Relaxed structures: P42/mnm SnO2(100) on Immm Rb2PtS2(001)

5 cells of SnO2(100) on 3 of Rb2PtS2(001), with [012] along [110]; the film is strained by +2.6% and +1.6% in the plane and −2.5% along its normal. The learned potential PET-MAD placed the film on the substrate, for up to three pairs of terminations. DFT then relaxed up to 6 Å on each side of the interface, with the rest of the substrate held and the rest of the film rigid, and the same atoms of each slab alone.

The interface (80 O, 15 Pt, 30 Rb, 30 S and 40 Sn atoms), relaxed in r2SCAN+rVV10:
195
Lattice="3.6415 7.2623 0 -7.283 7.2623 0 0 0 57.6" pbc="T T F"
Rb -1.821 3.635 6.807
Rb 1.82 3.635 6.807
Rb -1.821 10.897 6.807
S -0.005 1.523 8.468
S -3.649 5.741 8.468
S -0.008 5.741 8.468
Pt -5.469 7.263 8.469
Pt -1.827 7.263 8.469
Pt 1.814 7.263 8.469
S -3.646 8.785 8.468
S -0.005 8.785 8.468
S -3.649 13.003 8.468
Rb -1.827 3.631 10.425
Rb 1.814 3.631 10.425
Rb -1.827 10.893 10.425
Rb -7.282 7.261 11.503
Rb -3.64 7.261 11.503
Rb 0.001 7.262 11.503
S -1.821 2.104 13.403
Pt -3.642 3.631 13.403
Pt 0 3.631 13.403
S -1.821 5.158 13.403
S 1.821 5.158 13.403
S -5.462 9.367 13.403
S -1.821 9.367 13.403
Pt -3.642 10.893 13.403
S -1.821 12.42 13.403
Rb 0 0 15.28
Rb -3.642 7.262 15.28
Rb 0 7.262 15.28
Rb -1.821 3.631 16.421
Rb 1.821 3.631 16.421
Rb -1.821 10.893 16.421
S 0 1.527 18.299
S -3.642 5.736 18.299
S 0 5.736 18.299
Pt -5.462 7.262 18.299
Pt -1.821 7.262 18.299
Pt 1.821 7.262 18.299
S -3.642 8.789 18.299
S 0 8.789 18.299
S -3.642 12.998 18.299
Rb -1.821 3.631 20.176
Rb 1.821 3.631 20.176
Rb -1.821 10.893 20.176
Rb 0 0 21.317
Rb -3.642 7.262 21.317
Rb 0 7.262 21.317
S -1.821 2.104 23.195
Pt -3.642 3.631 23.195
Pt 0 3.631 23.195
S -1.821 5.158 23.195
S 1.821 5.158 23.195
S -5.462 9.367 23.195
S -1.821 9.367 23.195
Pt -3.642 10.893 23.195
S -1.821 12.42 23.195
Rb -7.274 7.27 25.036
Rb -0.003 7.27 25.046
Rb -3.641 7.264 25.057
Rb -1.81 10.906 26.229
Rb -1.808 3.635 26.266
Rb -5.459 10.892 26.347
S 0.006 5.801 28.05
Pt 1.835 7.305 28.01
S -3.625 13.046 28.023
S 0.008 1.512 28.078
S -3.63 5.782 28.087
Pt -5.454 7.283 28.068
Pt -1.815 7.294 28.083
S -3.639 8.767 28.066
S 0.015 8.803 28.087
Rb -1.924 10.759 30.019
Rb -1.714 3.993 30.316
Rb 1.924 5.644 30.811
O 0.791 2.154 32.327
O -3.538 10.85 32.326
O -4.193 4.819 32.39
O -1.234 6.233 32.42
O 1.598 7.824 32.401
Sn -0.826 1.78 33.512
Sn -2.99 6.092 33.461
Sn -0.102 7.568 33.501
Sn -5.203 10.477 33.499
Sn -2.276 11.952 33.518
O -4.937 6.374 34.306
O -2.047 7.83 34.281
O 0.874 9.279 34.343
O 0.161 3.442 34.41
O -4.233 12.174 34.354
O -0.156 0.45 34.868
O -2.356 4.826 34.9
O 0.561 6.279 34.9
O -4.527 9.163 34.856
O -1.632 10.627 34.885
Sn 2.432 6.168 35.844
Sn -5.574 7.617 35.826
Sn -2.662 9.064 35.823
Sn 0.248 10.527 35.838
Sn -0.482 4.718 35.853
O -1.531 3.163 36.743
O 1.39 4.624 36.749
O -3.7 7.507 36.71
O -0.793 8.956 36.713
O -2.969 13.321 36.717
O -4.083 4.628 37.202
O -1.169 6.086 37.205
O 1.75 7.538 37.201
O -6.261 8.983 37.195
O -3.352 10.433 37.195
Sn -0.846 1.811 38.14
Sn -3.03 6.169 38.14
Sn -0.117 7.621 38.14
Sn -5.215 10.526 38.14
Sn -2.302 11.979 38.14
O 0.199 3.366 39.056
O -4.9 6.271 39.056
O -1.986 7.724 39.056
O 0.927 9.176 39.056
O -4.171 12.081 39.056
O -0.166 0.464 39.542
O -2.351 4.821 39.542
O 0.562 6.273 39.542
O -4.536 9.178 39.542
O -1.622 10.631 39.542
Sn -0.481 4.716 40.456
Sn 2.432 6.169 40.456
Sn -5.579 7.621 40.456
Sn -2.666 9.074 40.456
Sn 0.247 10.526 40.456
O -1.524 3.161 41.37
O 1.389 4.614 41.37
O -3.709 7.518 41.37
O -0.796 8.971 41.37
O -2.981 13.328 41.37
O -4.073 4.613 41.858
O -1.16 6.065 41.858
O 1.754 7.518 41.858
O -6.258 8.97 41.858
O -3.345 10.423 41.858
Sn -0.846 1.811 42.772
Sn -3.03 6.169 42.772
Sn -0.117 7.621 42.772
Sn -5.215 10.526 42.772
Sn -2.302 11.979 42.772
O 0.199 3.366 43.688
O -4.9 6.271 43.688
O -1.986 7.724 43.688
O 0.927 9.176 43.688
O -4.171 12.081 43.688
O -0.166 0.464 44.174
O -2.351 4.821 44.174
O 0.562 6.273 44.174
O -4.536 9.178 44.174
O -1.622 10.631 44.174
Sn -0.481 4.716 45.087
Sn 2.432 6.169 45.087
Sn -5.579 7.621 45.087
Sn -2.666 9.074 45.087
Sn 0.247 10.526 45.087
O -1.525 3.168 46.001
O 1.388 4.621 46.001
O -3.71 7.526 46.001
O -0.797 8.978 46.001
O -2.982 13.336 46.001
O -4.074 4.616 46.489
O -1.161 6.069 46.489
O 1.753 7.521 46.489
O -6.259 8.973 46.489
O -3.345 10.426 46.489
Sn -0.848 1.813 47.398
Sn -3.033 6.17 47.398
Sn -0.119 7.623 47.398
Sn -5.218 10.527 47.398
Sn -2.304 11.98 47.398
O 0.185 3.388 48.295
O -4.913 6.293 48.295
O -2 7.746 48.295
O 0.913 9.198 48.295
O -4.185 12.103 48.295
O -0.218 0.56 48.875
O -2.402 4.917 48.875
O 0.511 6.37 48.875
O -4.587 9.275 48.875
O -1.674 10.727 48.875
Sn -0.455 4.659 49.741
Sn 2.458 6.112 49.741
Sn -5.553 7.564 49.741
Sn -2.64 9.016 49.741
Sn 0.273 10.469 49.741
O -1.656 3.42 50.771
O 1.257 4.873 50.771
O -3.841 7.777 50.771
O -0.928 9.23 50.771
O -3.113 13.587 50.771

The strained slab of P42/mnm SnO2(100) alone (80 O and 40 Sn atoms), relaxed in r2SCAN+rVV10:
120
Lattice="3.6415 7.2623 0 -7.283 7.2623 0 0 0 32" pbc="T T F"
O 0.907 1.957 6.857
O -4.191 4.862 6.857
O -1.278 6.314 6.857
O 1.635 7.767 6.857
O -3.463 10.672 6.857
Sn -0.811 1.754 7.881
Sn -2.996 6.111 7.881
Sn -0.083 7.564 7.881
Sn -5.181 10.468 7.881
Sn -2.268 11.921 7.881
O 0.149 3.471 8.745
O -4.95 6.376 8.745
O -2.036 7.828 8.745
O 0.877 9.281 8.745
O -4.221 12.185 8.745
O -0.175 0.487 9.325
O -2.36 4.844 9.325
O 0.553 6.297 9.325
O -4.545 9.201 9.325
O -1.632 10.654 9.325
Sn -0.478 4.719 10.223
Sn 2.435 6.171 10.223
Sn -5.576 7.624 10.223
Sn -2.663 9.076 10.223
Sn 0.251 10.529 10.223
O -1.519 3.163 11.131
O 1.394 4.616 11.131
O -3.704 7.521 11.131
O -0.791 8.973 11.131
O -2.976 13.331 11.131
O -4.071 4.62 11.614
O -1.158 6.073 11.614
O 1.756 7.525 11.614
O -6.256 8.978 11.614
O -3.343 10.43 11.614
Sn -0.842 1.813 12.526
Sn -3.027 6.17 12.526
Sn -0.114 7.623 12.526
Sn -5.212 10.527 12.526
Sn -2.298 11.98 12.526
O 0.202 3.368 13.442
O -4.896 6.272 13.442
O -1.983 7.725 13.442
O 0.93 9.178 13.442
O -4.168 12.082 13.442
O -0.162 0.465 13.928
O -2.347 4.822 13.928
O 0.566 6.275 13.928
O -4.532 9.18 13.928
O -1.619 10.632 13.928
Sn -0.478 4.718 14.842
Sn 2.436 6.17 14.842
Sn -5.576 7.623 14.842
Sn -2.663 9.075 14.842
Sn 0.251 10.527 14.842
O -1.521 3.162 15.756
O 1.392 4.615 15.756
O -3.706 7.52 15.756
O -0.793 8.972 15.756
O -2.977 13.33 15.756
O -4.069 4.614 16.244
O -1.156 6.067 16.244
O 1.757 7.519 16.244
O -6.254 8.971 16.244
O -3.341 10.424 16.244
Sn -0.842 1.813 17.158
Sn -3.027 6.17 17.158
Sn -0.114 7.623 17.158
Sn -5.212 10.527 17.158
Sn -2.298 11.98 17.158
O 0.202 3.368 18.074
O -4.896 6.272 18.074
O -1.983 7.725 18.074
O 0.93 9.178 18.074
O -4.168 12.082 18.074
O -0.162 0.465 18.56
O -2.347 4.822 18.56
O 0.566 6.275 18.56
O -4.532 9.18 18.56
O -1.619 10.632 18.56
Sn -0.478 4.718 19.473
Sn 2.436 6.17 19.473
Sn -5.576 7.623 19.473
Sn -2.663 9.075 19.473
Sn 0.251 10.527 19.473
O -1.522 3.17 20.387
O 1.391 4.622 20.387
O -3.707 7.527 20.387
O -0.794 8.98 20.387
O -2.978 13.337 20.387
O -4.07 4.617 20.875
O -1.157 6.07 20.875
O 1.756 7.522 20.875
O -6.255 8.975 20.875
O -3.342 10.427 20.875
Sn -0.844 1.814 21.784
Sn -3.029 6.171 21.784
Sn -0.116 7.624 21.784
Sn -5.214 10.529 21.784
Sn -2.301 11.981 21.784
O 0.188 3.389 22.681
O -4.91 6.294 22.681
O -1.997 7.747 22.681
O 0.917 9.199 22.681
O -4.182 12.104 22.681
O -0.214 0.561 23.261
O -2.399 4.919 23.261
O 0.514 6.371 23.261
O -4.584 9.276 23.261
O -1.671 10.729 23.261
Sn -0.452 4.66 24.127
Sn 2.462 6.113 24.127
Sn -5.55 7.565 24.127
Sn -2.636 9.018 24.127
Sn 0.277 10.47 24.127
O -1.652 3.421 25.157
O 1.261 4.874 25.157
O -3.837 7.779 25.157
O -0.924 9.231 25.157
O -3.109 13.588 25.157
